Relaxed crystal structures

Mg3NTe2 (P-3m1), relaxed in r2SCAN+rVV10:
{"group": "P-3m1", "cell": {"a": 3.564, "c": 10.544}, "sites": [["Mg", "1a", 0, 0, 0], ["Mg", "2d", "1/3", "2/3", 0.4081], ["N", "1b", 0, 0, 0.5], ["Te", "2d", "1/3", "2/3", 0.8144]]}

Mg9N2Te6 (Fm-3m), relaxed in r2SCAN+rVV10:
{"group": "Fm-3m", "cell": {"a": 11.954}, "sites": [["Mg", "4b", 0.5, 0.5, 0.5], ["Mg", "32f", 0.1535, 0.1535, 0.1535], ["N", "8c", 0.25, 0.25, 0.25], ["Te", "24e", 0.2575, 0, 0]]}

Mg3NTe2 (R-3m), relaxed in r2SCAN+rVV10:
{"group": "R-3m", "cell": {"a": 8.553, "c": 41.175}, "sites": [["Mg", "6c", 0, 0, 0.2476], ["Mg", "6c", 0, 0, 0.0742], ["Mg", "6c", 0, 0, 0.5754], ["Mg", "18h", 0.2064, -0.2064, 0.0265], ["Mg", "18h", 0.206, -0.206, 0.5268], ["N", "6c", 0, 0, 0.1232], ["N", "6c", 0, 0, 0.3761], ["N", "6c", 0, 0, 0.0135], ["Te", "18h", -0.1786, 0.1786, 0.0438], ["Te", "18h", -0.1711, 0.1711, 0.5421]]}

Mg5N2Te2 (P4/mmm), relaxed in r2SCAN+rVV10:
{"group": "P4/mmm", "cell": {"a": 4.224, "c": 8.968}, "sites": [["Mg", "1a", 0, 0, 0], ["Mg", "4i", 0, 0.5, 0.2696], ["N", "2g", 0, 0, 0.2311], ["Te", "1c", 0.5, 0.5, 0], ["Te", "1d", 0.5, 0.5, 0.5]]}

Mg9N2Te6 (I-43m), relaxed in r2SCAN+rVV10:
{"group": "I-43m", "cell": {"a": 11.924}, "sites": [["Mg", "12e", 0.1912, 0, 0], ["Mg", "24g", 0.241, 0.241, 0.0397], ["N", "8c", 0.1159, 0.1159, 0.1159], ["Te", "24g", 0.1097, 0.1097, 0.6314]]}

Mg3NTe2 (I4/mmm), relaxed in r2SCAN+rVV10:
{"group": "I4/mmm", "cell": {"a": 4.271, "c": 28.826}, "sites": [["Te", "4e", 0, 0, 0.0481], ["Te", "4e", 0, 0, 0.1996], ["Mg", "8g", 0, 0.5, 0.1142], ["Mg", "4e", 0, 0, 0.3021], ["N", "4e", 0, 0, 0.3723]]}

Mg9N2Te6 (P-4m2), relaxed in r2SCAN+rVV10:
{"group": "P-4m2", "cell": {"a": 4.286, "c": 22.214}, "sites": [["Mg", "1a", 0, 0, 0], ["Te", "2g", 0, 0.5, 0.0778], ["Mg", "2f", 0.5, 0.5, 0.1555], ["Te", "2g", 0, 0.5, 0.7666], ["Mg", "2e", 0, 0, 0.322], ["Mg", "2f", 0.5, 0.5, 0.3303], ["N", "2g", 0, 0.5, 0.3403], ["Mg", "2g", 0, 0.5, 0.4321], ["Te", "2g", 0, 0.5, 0.5645]]}

Mg3NTe2 (Pmm2), relaxed in r2SCAN+rVV10:
{"group": "Pmm2", "cell": {"a": 4.302, "b": 4.297, "c": 94.779}, "sites": [["Te", "1d", 0.5, 0.5, 0], ["Mg", "1a", 0, 0, 0.0021], ["N", "1a", 0, 0, 0.0233], ["Mg", "1c", 0.5, 0, 0.0254], ["Mg", "1b", 0, 0.5, 0.0275], ["Te", "1d", 0.5, 0.5, 0.0482], ["Te", "1a", 0, 0, 0.0845], ["Te", "1d", 0.5, 0.5, 0.1209], ["Te", "1a", 0, 0, 0.1572], ["Te", "1d", 0.5, 0.5, 0.1936], ["Te", "1a", 0, 0, 0.2299], ["Te", "1d", 0.5, 0.5, 0.2663], ["Te", "1a", 0, 0, 0.3026], ["Te", "1d", 0.5, 0.5, 0.339], ["Te", "1a", 0, 0, 0.3753], ["Te", "1d", 0.5, 0.5, 0.4117], ["Te", "1a", 0, 0, 0.448], ["Te", "1d", 0.5, 0.5, 0.4844], ["Te", "1a", 0, 0, 0.5207], ["Te", "1d", 0.5, 0.5, 0.5571], ["Te", "1a", 0, 0, 0.5934], ["Mg", "1c", 0.5, 0, 0.0664], ["Mg", "1b", 0, 0.5, 0.1027], ["Mg", "1c", 0.5, 0, 0.1391], ["Mg", "1b", 0, 0.5, 0.1754], ["Mg", "1c", 0.5, 0, 0.2118], ["Mg", "1b", 0, 0.5, 0.2481], ["Mg", "1c", 0.5, 0, 0.2845], ["Mg", "1b", 0, 0.5, 0.3208], ["Mg", "1c", 0.5, 0, 0.3572], ["Mg", "1b", 0, 0.5, 0.3935], ["Mg", "1c", 0.5, 0, 0.4299], ["Mg", "1b", 0, 0.5, 0.4662], ["Mg", "1c", 0.5, 0, 0.5025], ["Mg", "1b", 0, 0.5, 0.5389], ["Mg", "1c", 0.5, 0, 0.5752], ["Mg", "1b", 0, 0.5, 0.6142], ["Mg", "1c", 0.5, 0, 0.6161], ["N", "1d", 0.5, 0.5, 0.6186], ["Mg", "1d", 0.5, 0.5, 0.6403], ["Te", "1a", 0, 0, 0.6404], ["N", "1d", 0.5, 0.5, 0.6621], ["Mg", "1b", 0, 0.5, 0.6655], ["Mg", "1c", 0.5, 0, 0.6657], ["Te", "1a", 0, 0, 0.6871], ["Mg", "1b", 0, 0.5, 0.7087], ["Mg", "1c", 0.5, 0, 0.7087], ["N", "1d", 0.5, 0.5, 0.7122], ["Mg", "1d", 0.5, 0.5, 0.7339], ["Te", "1a", 0, 0, 0.7339], ["N", "1d", 0.5, 0.5, 0.7557], ["Mg", "1b", 0, 0.5, 0.7591], ["Mg", "1c", 0.5, 0, 0.7592], ["Te", "1a", 0, 0, 0.7807], ["Mg", "1b", 0, 0.5, 0.8023], ["Mg", "1c", 0.5, 0, 0.8023], ["N", "1d", 0.5, 0.5, 0.8057], ["Mg", "1d", 0.5, 0.5, 0.8275], ["Te", "1a", 0, 0, 0.8275], ["N", "1d", 0.5, 0.5, 0.8492], ["Mg", "1b", 0, 0.5, 0.8527], ["Mg", "1c", 0.5, 0, 0.8527], ["Te", "1a", 0, 0, 0.8743], ["Mg", "1b", 0, 0.5, 0.8959], ["Mg", "1c", 0.5, 0, 0.8958], ["N", "1d", 0.5, 0.5, 0.899], ["Mg", "1d", 0.5, 0.5, 0.9202], ["Te", "1a", 0, 0, 0.9222], ["N", "1d", 0.5, 0.5, 0.9442], ["N", "1d", 0.5, 0.5, 0.9558], ["N", "1a", 0, 0, 0.9665], ["N", "1a", 0, 0, 0.9781]]}

Mg3NTe2 (I4/mmm), relaxed in r2SCAN+rVV10:
{"group": "I4/mmm", "cell": {"a": 4.191, "c": 28.457}, "sites": [["Mg", "4c", 0, 0.5, 0], ["N", "4e", 0, 0, 0.027], ["Mg", "4e", 0, 0, 0.0954], ["Te", "4e", 0, 0, 0.1983], ["Mg", "4e", 0, 0, 0.3027], ["Te", "4e", 0, 0, 0.4085]]}

Mg3NTe2 (C2/m), relaxed in r2SCAN+rVV10:
{"group": "C2/m", "cell": {"a": 7.04, "b": 11.524, "c": 7.52, "beta": 111}, "sites": [["Te", "4g", 0, 0.6576, 0], ["Te", "4h", 0, 0.8156, 0.5], ["N", "4i", 0.0434, 0, 0.109], ["Mg", "4i", 0.823, 0, 0.2217], ["Mg", "8j", 0.2026, 0.1493, 0.2171]]}

Mg3NTe2 (Cm), relaxed in r2SCAN+rVV10:
{"group": "Cm", "cell": {"a": 7.449, "b": 12.543, "c": 6.342, "beta": 91.55}, "sites": [["N", "2a", 0.157, 0, 0.563], ["N", "2a", 0.8542, 0, 0.0643], ["Mg", "2a", 0.0266, 0, 0.8305], ["Mg", "2a", 0.9445, 0, 0.3631], ["Mg", "4b", 0.3135, 0.1266, 0.5453], ["Mg", "4b", 0.7005, 0.1236, 1.0061], ["Te", "4b", 0.3293, 0.1144, 0.0735], ["Te", "4b", 0.7008, 0.1619, 0.5653]]}

Mg5N2Te2 (Imma), relaxed in r2SCAN+rVV10:
{"group": "Imma", "cell": {"a": 6.245, "b": 16.448, "c": 6.383}, "sites": [["Mg", "4c", 0.25, 0.25, 0.25], ["Mg", "8g", 0.25, 0.0065, 0.25], ["Mg", "8h", 0, 0.1359, 0.9573], ["N", "4a", 0, 0, 0], ["N", "4e", 0, 0.25, 0.0591], ["Te", "8h", 0, 0.1237, 0.5099]]}

Mg3NTe2 (P4/nmm), relaxed in r2SCAN+rVV10:
{"group": "P4/nmm", "origin": 2, "cell": {"a": 4.204, "c": 88.001}, "sites": [["Mg", "2c", 0.25, 0.25, 0.9832], ["Te", "2c", 0.25, 0.25, 0.0168], ["Mg", "2c", 0.25, 0.25, 0.0504], ["Te", "2c", 0.25, 0.25, 0.9496], ["Mg", "2c", 0.25, 0.25, 0.916], ["Te", "2c", 0.25, 0.25, 0.084], ["Mg", "2c", 0.25, 0.25, 0.1176], ["Te", "2c", 0.25, 0.25, 0.8824], ["Mg", "2c", 0.25, 0.25, 0.8489], ["Te", "2c", 0.25, 0.25, 0.1512], ["Mg", "2c", 0.25, 0.25, 0.1849], ["Te", "2c", 0.25, 0.25, 0.8153], ["Mg", "2c", 0.25, 0.25, 0.7819], ["Te", "2c", 0.25, 0.25, 0.2185], ["Mg", "2c", 0.25, 0.25, 0.2525], ["Te", "2c", 0.25, 0.25, 0.7483], ["N", "2c", 0.25, 0.25, 0.2758], ["Mg", "4f", 0.75, 0.25, 0.2797], ["Te", "2c", 0.25, 0.25, 0.6968], ["Mg", "4f", 0.75, 0.25, 0.3267], ["N", "2c", 0.25, 0.25, 0.3307], ["Mg", "2c", 0.25, 0.25, 0.3543], ["Te", "2c", 0.25, 0.25, 0.6457], ["N", "2c", 0.25, 0.25, 0.3779], ["Mg", "4f", 0.75, 0.25, 0.3819], ["Te", "2c", 0.25, 0.25, 0.5946], ["Mg", "4f", 0.75, 0.25, 0.4289], ["N", "2c", 0.25, 0.25, 0.4326], ["Mg", "2c", 0.25, 0.25, 0.4556], ["Te", "2c", 0.25, 0.25, 0.5421], ["N", "2c", 0.25, 0.25, 0.4816], ["N", "2c", 0.25, 0.25, 0.4941]]}

Mg3NTe2 (P21/m), relaxed in r2SCAN+rVV10:
{"group": "P2_1/m", "cell": {"a": 6.387, "b": 4.296, "c": 40.056, "beta": 91.33}, "sites": [["Mg", "2e", 0.0913, 0.25, 0.3459], ["Mg", "2e", 0.1007, 0.25, 0.4134], ["Mg", "2e", 0.1528, 0.25, 0.6986], ["Mg", "2e", 0.1531, 0.25, 0.6296], ["Mg", "2e", 0.2836, 0.25, 0.021], ["Mg", "2e", 0.5925, 0.25, 0.3458], ["Mg", "2e", 0.6044, 0.25, 0.4144], ["Mg", "2e", 0.6538, 0.25, 0.6302], ["Mg", "2e", 0.6795, 0.25, 0.7002], ["Mg", "2e", 0.7109, 0.25, 0.8296], ["Mg", "2e", 0.7753, 0.25, 0.2148], ["Mg", "2e", 0.8407, 0.25, 0.0945], ["N", "2e", 0.3512, 0.25, 0.3814], ["N", "2e", 0.4127, 0.25, 0.6684], ["N", "2e", 0.8439, 0.25, 0.3805], ["N", "2e", 0.9074, 0.25, 0.6628], ["Te", "2e", 0.0233, 0.25, 0.1597], ["Te", "2e", 0.0575, 0.25, 0.2685], ["Te", "2e", 0.3563, 0.25, 0.5404], ["Te", "2e", 0.4482, 0.25, 0.8857], ["Te", "2e", 0.4749, 0.25, 0.7704], ["Te", "2e", 0.7446, 0.25, 0.0264], ["Te", "2e", 0.8011, 0.25, 0.9281], ["Te", "2e", 0.9181, 0.25, 0.5419]]}
